Relaxed structures: TiIr2

Films of TiIr2 with (100) faces were cut to different thicknesses. Each has the bulk's composition, and bare surfaces. The in-plane lattice was held at the bulk's, and all atoms relaxed.

The (100) surface of TiIr2 (Cmmm), 3.8 Å film, relaxed in r2SCAN (VASP):
12
Lattice="3.789 0 0 0 11.9153 0 0 0 14.9221" pbc="T T F"
Ir 1.894 0 6.222
Ti 0 1.919 6.383
Ti 0 9.997 6.383
Ir 1.894 4.086 6.813
Ir 1.894 7.829 6.813
Ir 0 5.958 6.871
Ir 0 0 8.051
Ir 1.894 1.871 8.109
Ir 1.894 10.044 8.109
Ti 0 4.039 8.54
Ti 0 7.876 8.54
Ir 1.894 5.958 8.7

The (100) surface of TiIr2 (Cmmm), 3.8 Å film, relaxed in PBEsol (VASP):
12
Lattice="3.7773 0 0 0 11.8193 0 0 0 14.9221" pbc="T T F"
Ir 1.889 0 6.218
Ti 0 1.932 6.376
Ti 0 9.888 6.376
Ir 1.889 4.06 6.826
Ir 1.889 7.76 6.826
Ir 0 5.91 6.902
Ir 0 0 8.02
Ir 1.889 1.85 8.096
Ir 1.889 9.969 8.096
Ti 0 3.978 8.547
Ti 0 7.841 8.547
Ir 1.889 5.91 8.704

The (100) surface of TiIr2 (Cmmm), 5.8 Å film, relaxed in r2SCAN (VASP):
18
Lattice="3.789 0 0 0 11.9153 0 0 0 16.8442" pbc="T T F"
Ir 1.894 0 6.491
Ti 0 1.914 6.544
Ir 0 5.958 6.534
Ti 0 10.001 6.544
Ir 1.894 3.918 6.647
Ir 1.894 7.998 6.647
Ir 0 0 8.422
Ir 1.894 1.932 8.422
Ti 0 4.137 8.422
Ir 1.894 5.958 8.422
Ti 0 7.778 8.422
Ir 1.894 9.983 8.422
Ir 1.894 3.918 10.197
Ir 1.894 7.998 10.197
Ti 0 1.914 10.301
Ir 0 5.958 10.31
Ti 0 10.001 10.301
Ir 1.894 0 10.353

The (100) surface of TiIr2 (Cmmm), 5.8 Å film, relaxed in PBEsol (VASP):
18
Lattice="3.7773 0 0 0 11.8193 0 0 0 16.8442" pbc="T T F"
Ir 1.889 0 6.513
Ti 0 1.897 6.556
Ir 0 5.91 6.552
Ti 0 9.922 6.556
Ir 1.889 3.902 6.654
Ir 1.889 7.918 6.654
Ir 0 0 8.422
Ir 1.889 1.925 8.422
Ti 0 4.094 8.422
Ir 1.889 5.91 8.422
Ti 0 7.726 8.422
Ir 1.889 9.894 8.422
Ir 1.889 3.902 10.19
Ir 1.889 7.918 10.19
Ir 1.889 0 10.331
Ti 0 1.897 10.289
Ir 0 5.91 10.293
Ti 0 9.922 10.289

The (100) surface of TiIr2 (Cmmm), 7.7 Å film, relaxed in r2SCAN (VASP):
24
Lattice="3.789 0 0 0 11.9153 0 0 0 18.7663" pbc="T T F"
Ir 1.894 0 6.497
Ir 0 5.958 6.523
Ti 0 1.894 6.571
Ir 1.894 3.94 6.611
Ir 1.894 7.976 6.611
Ti 0 10.022 6.571
Ir 0 0 8.401
Ir 1.894 1.961 8.426
Ti 0 4.117 8.374
Ir 1.894 5.958 8.41
Ti 0 7.798 8.374
Ir 1.894 9.955 8.426
Ir 1.894 3.997 10.34
Ir 1.894 7.918 10.34
Ir 1.894 0 10.356
Ti 0 1.84 10.392
Ir 0 5.958 10.366
Ti 0 10.075 10.392
Ir 0 0 12.243
Ir 1.894 2.018 12.156
Ti 0 4.064 12.196
Ti 0 7.851 12.196
Ir 1.894 9.897 12.156
Ir 1.894 5.958 12.269

The (100) surface of TiIr2 (Cmmm), 7.7 Å film, relaxed in PBEsol (VASP):
24
Lattice="3.7773 0 0 0 11.8193 0 0 0 18.7663" pbc="T T F"
Ir 1.889 0 6.516
Ti 0 1.889 6.581
Ir 1.889 3.925 6.63
Ir 0 5.91 6.557
Ir 1.889 7.894 6.63
Ti 0 9.931 6.581
Ir 0 0 8.399
Ir 1.889 1.949 8.423
Ti 0 4.08 8.39
Ir 1.889 5.91 8.433
Ti 0 7.739 8.39
Ir 1.889 9.87 8.423
Ir 1.889 0 10.333
Ir 1.889 3.96 10.344
Ir 1.889 7.859 10.344
Ti 0 1.829 10.376
Ir 0 5.91 10.367
Ti 0 9.99 10.376
Ir 1.889 1.985 12.136
Ir 1.889 9.835 12.136
Ir 0 0 12.21
Ti 0 4.021 12.185
Ti 0 7.798 12.185
Ir 1.889 5.91 12.25
